Relaxed structures: Pnna BiNbO4(010) on Cmc21 Ca3Ti2O7(110)

2 cells of BiNbO4(010) on 1 of Ca3Ti2O7(110), with [100] along [001]; the film is strained by +1.1% and −4.3% in the plane and +0.6% along its normal. The learned potential PET-MAD placed the film on the substrate, for up to three pairs of terminations. DFT then relaxed up to 6 Å on each side of the interface, with the rest of the substrate held and the rest of the film rigid, and the same atoms of each slab alone.

The interface (16 Bi, 24 Ca, 16 Nb, 120 O and 16 Ti atoms), relaxed in r2SCAN+rVV10:
192
Lattice="5.4357 0 0 0 10.0736 0 0 0 60.48" pbc="T T F"
O 0.667 6.785 7.649
O 2.7 8.671 8.116
Ca 4.968 8.643 8.155
O 2.763 5.071 8.559
Ti 2.197 6.961 8.56
O 0.708 3.107 8.698
Ca 5.047 5.185 8.923
Ti 2.204 3.514 9.567
O 4.127 7.168 9.764
O 5.378 9.631 10.142
O 2.663 1.769 10.227
Ca 5.004 1.819 10.18
O 1.423 7.282 10.2
Ca 2.334 9.5 10.41
O 4.097 4.009 10.662
O 1.399 4.239 11.041
Ti 5.169 7.887 11.144
Ca 2.708 6.074 11.699
O 5.124 6.192 12.08
O 3.681 8.54 12.139
Ti 5.159 4.228 12.173
O 5.384 2.287 12.378
Ca 2.317 2.562 12.566
O 0.963 8.607 12.575
Ca 5.029 0.264 13.33
O 3.668 4.311 13.342
O 2.615 0.53 13.561
O 0.95 4.424 13.748
Ti 2.49 8.676 13.745
O 2.432 6.715 13.896
Ca 5.433 6.824 14.287
Ti 2.49 4.958 14.78
O 4.092 8.699 14.925
Ca 5.029 3.321 15.282
O 1.375 8.811 15.328
O 5.333 1.073 15.513
O 2.615 3.212 15.617
Ca 2.311 0.964 15.847
O 4.092 5.548 15.802
O 1.375 5.66 16.204
Ti 5.208 9.401 16.35
Ca 2.715 7.535 16.842
O 5.15 7.644 17.233
Ti 5.208 5.682 17.384
O 3.668 9.935 17.382
O 5.333 3.755 17.569
Ca 2.311 4.021 17.799
O 0.95 10.048 17.788
Ca 5.029 1.711 18.532
O 3.668 5.758 18.544
O 2.615 1.977 18.763
Ti 2.49 0.05 18.947
O 0.95 5.871 18.95
O 2.432 8.162 19.098
Ca 5.433 8.271 19.489
Ti 2.49 6.405 19.982
O 4.092 0.072 20.127
O 1.375 0.184 20.53
Ca 5.029 4.768 20.484
O 5.333 2.52 20.715
O 2.615 4.659 20.819
Ca 2.311 2.412 21.049
O 4.092 6.995 21.004
O 1.375 7.107 21.406
Ti 5.208 0.774 21.552
Ca 2.715 8.982 22.044
O 5.15 9.091 22.435
O 3.668 1.308 22.584
Ti 5.208 7.13 22.586
O 5.333 5.202 22.771
O 0.952 1.458 22.966
Ca 2.359 5.501 23.02
Ca 5.046 3.166 23.768
O 3.703 7.27 23.768
O 2.714 3.452 23.984
Ti 2.437 1.497 24.122
O 0.955 7.302 24.141
O 2.427 9.664 24.33
Ca 5.365 9.638 24.61
O 4.13 1.452 25.343
Ti 2.414 7.816 25.296
O 1.347 1.802 25.653
Ca 5.017 6.291 25.724
O 2.642 6.086 25.915
O 5.325 3.991 26.135
Ca 2.35 3.881 26.237
O 4.036 8.466 26.289
O 1.183 8.618 26.461
Ti 5.009 2.219 26.752
Ca 2.442 0.405 27.062
O 3.525 2.473 27.7
Ti 5.071 8.949 27.793
O 0.277 0.723 27.907
O 0.296 7.672 28.846
O 3.563 9.478 28.762
Bi 4.486 1.055 30.229
Ca 1.906 8.396 30.324
Bi 4.552 6.139 30.396
O 1.003 5.374 30.929
O 0.911 0.207 30.967
O 3.876 4.205 31.037
O 3.67 9.505 31.293
O 2.864 7.032 32.008
O 0.032 7.456 31.954
O 2.816 1.985 32.144
O 5.42 2.216 32.222
Nb 1.449 5.896 32.734
Nb 1.463 0.915 32.752
Nb 4.138 3.495 32.75
Nb 4.143 8.577 32.895
O 2.478 4.52 33.437
O 5.212 4.933 33.376
O 2.432 9.491 33.516
O 5.277 9.835 33.576
O 1.149 6.847 34.477
O 1.217 1.735 34.557
O 3.927 2.671 34.631
O 3.863 7.612 34.597
Bi 4.756 1.03 35.747
Bi 2.052 3.321 35.745
Bi 4.756 6.067 35.747
Bi 2.052 8.357 35.745
O 2.927 1.764 36.916
O 0.22 2.576 36.926
O 2.927 6.801 36.916
O 0.22 7.613 36.926
O 1.41 4.666 37.998
O 4.12 4.717 37.972
O 1.41 9.703 37.998
O 4.12 9.753 37.972
Nb 2.552 0.934 38.688
Nb 5.271 3.451 38.675
Nb 2.552 5.971 38.688
Nb 5.271 8.488 38.675
O 4.125 2.15 39.37
O 1.402 2.197 39.397
O 1.402 7.234 39.397
O 4.125 7.186 39.37
O 2.935 0.06 40.441
O 0.209 4.281 40.449
O 2.935 5.097 40.441
O 0.209 9.318 40.449
Bi 4.767 0.804 41.616
Bi 2.038 3.547 41.615
Bi 4.767 5.841 41.616
Bi 2.038 8.584 41.615
O 1.167 0.076 42.782
O 3.875 4.288 42.791
O 1.167 5.112 42.782
O 3.875 9.325 42.791
O 5.405 2.155 43.846
O 5.405 7.192 43.846
O 2.677 2.207 43.873
O 2.677 7.244 43.873
Nb 4.251 3.418 44.545
Nb 4.251 8.454 44.545
Nb 1.534 0.897 44.559
Nb 1.534 5.933 44.559
O 5.393 4.728 45.233
O 5.393 9.765 45.233
O 2.684 4.673 45.265
O 2.684 9.709 45.265
O 1.161 1.766 46.319
O 3.885 2.595 46.326
O 1.161 6.803 46.319
O 3.885 7.632 46.326
Bi 4.756 1.03 47.49
Bi 2.052 3.321 47.488
Bi 4.756 6.067 47.49
Bi 2.052 8.357 47.488
O 2.826 1.638 48.545
O 2.826 6.675 48.545
O 0.146 2.662 48.62
O 0.146 7.699 48.62
O 3.598 4.4 49.69
O 0.881 4.981 49.72
O 3.598 9.437 49.69
O 0.881 10.018 49.72
Nb 2.383 0.824 50.337
Nb 2.383 5.861 50.337
Nb 5.016 3.366 50.403
Nb 5.016 8.403 50.403
O 4.125 1.858 50.869
O 1.524 2.514 50.943
O 4.125 6.895 50.869
O 1.524 7.551 50.943
O 2.419 0.139 52.146
O 2.419 5.176 52.146
O 5.26 3.957 52.252
O 5.26 8.993 52.252
Bi 1.714 3.39 52.84
Bi 1.714 8.427 52.84

The strained slab of Pnna BiNbO4(010) alone (16 Bi, 16 Nb and 64 O atoms), relaxed in r2SCAN+rVV10:
96
Lattice="5.4357 0 0 0 10.0736 0 0 0 35.84" pbc="T T F"
Bi 5.047 0.962 6.72
Bi 5.047 5.999 6.72
O 1.515 0.388 7.276
O 1.515 5.425 7.277
O 4.37 4.183 7.372
O 4.371 9.22 7.372
O 5.259 1.826 8.611
O 2.679 2.474 8.635
O 5.259 6.863 8.611
O 2.679 7.511 8.635
Nb 1.763 0.989 9.123
Nb 1.763 6.026 9.123
Nb 4.399 3.541 9.207
Nb 4.399 8.578 9.207
O 0.485 4.394 9.805
O 3.192 4.982 9.833
O 0.485 9.431 9.805
O 3.192 10.019 9.833
O 1.209 1.695 10.908
O 1.209 6.732 10.908
O 3.96 2.709 10.988
O 3.96 7.746 10.988
Bi 4.746 1.032 12.049
Bi 2.042 3.322 12.047
Bi 4.746 6.069 12.049
Bi 2.042 8.359 12.047
O 2.916 1.765 13.218
O 0.209 2.578 13.228
O 2.916 6.802 13.218
O 0.209 7.615 13.228
O 1.399 4.667 14.3
O 4.11 4.718 14.275
O 1.399 9.704 14.3
O 4.11 9.755 14.275
Nb 2.541 0.936 14.99
Nb 5.26 3.453 14.978
Nb 2.541 5.972 14.99
Nb 5.26 8.489 14.978
O 1.392 2.199 15.699
O 4.114 2.151 15.672
O 1.392 7.236 15.699
O 4.114 7.188 15.672
O 2.924 0.062 16.743
O 2.924 5.099 16.743
O 0.199 4.283 16.752
O 0.199 9.32 16.752
Bi 4.757 0.805 17.919
Bi 2.027 3.549 17.918
Bi 4.757 5.842 17.919
Bi 2.027 8.586 17.918
O 1.157 0.077 19.085
O 3.864 4.29 19.093
O 1.157 5.114 19.085
O 3.864 9.326 19.093
O 5.394 2.157 20.148
O 5.394 7.194 20.148
O 2.666 2.209 20.176
O 2.666 7.246 20.176
Nb 4.241 3.419 20.848
Nb 4.241 8.456 20.848
Nb 1.523 0.898 20.862
Nb 1.523 5.935 20.862
O 5.382 4.729 21.536
O 5.382 9.766 21.536
O 2.674 4.674 21.567
O 2.674 9.711 21.567
O 1.15 1.768 22.622
O 3.874 2.597 22.628
O 1.15 6.804 22.622
O 3.874 7.634 22.628
Bi 4.746 1.032 23.793
Bi 2.042 3.322 23.791
Bi 4.746 6.069 23.793
Bi 2.042 8.359 23.791
O 2.816 1.639 24.847
O 2.816 6.676 24.847
O 0.135 2.664 24.922
O 0.135 7.7 24.922
O 3.588 4.402 25.992
O 0.871 4.982 26.022
O 3.588 9.439 25.992
O 0.871 10.019 26.022
Nb 2.373 0.825 26.639
Nb 2.373 5.862 26.639
Nb 5.005 3.368 26.706
Nb 5.005 8.405 26.706
O 4.115 1.859 27.171
O 1.514 2.515 27.245
O 4.115 6.896 27.171
O 1.514 7.552 27.245
O 2.409 0.141 28.448
O 2.409 5.178 28.448
O 5.25 3.958 28.555
O 5.25 8.995 28.555
Bi 1.703 3.392 29.142
Bi 1.703 8.429 29.142
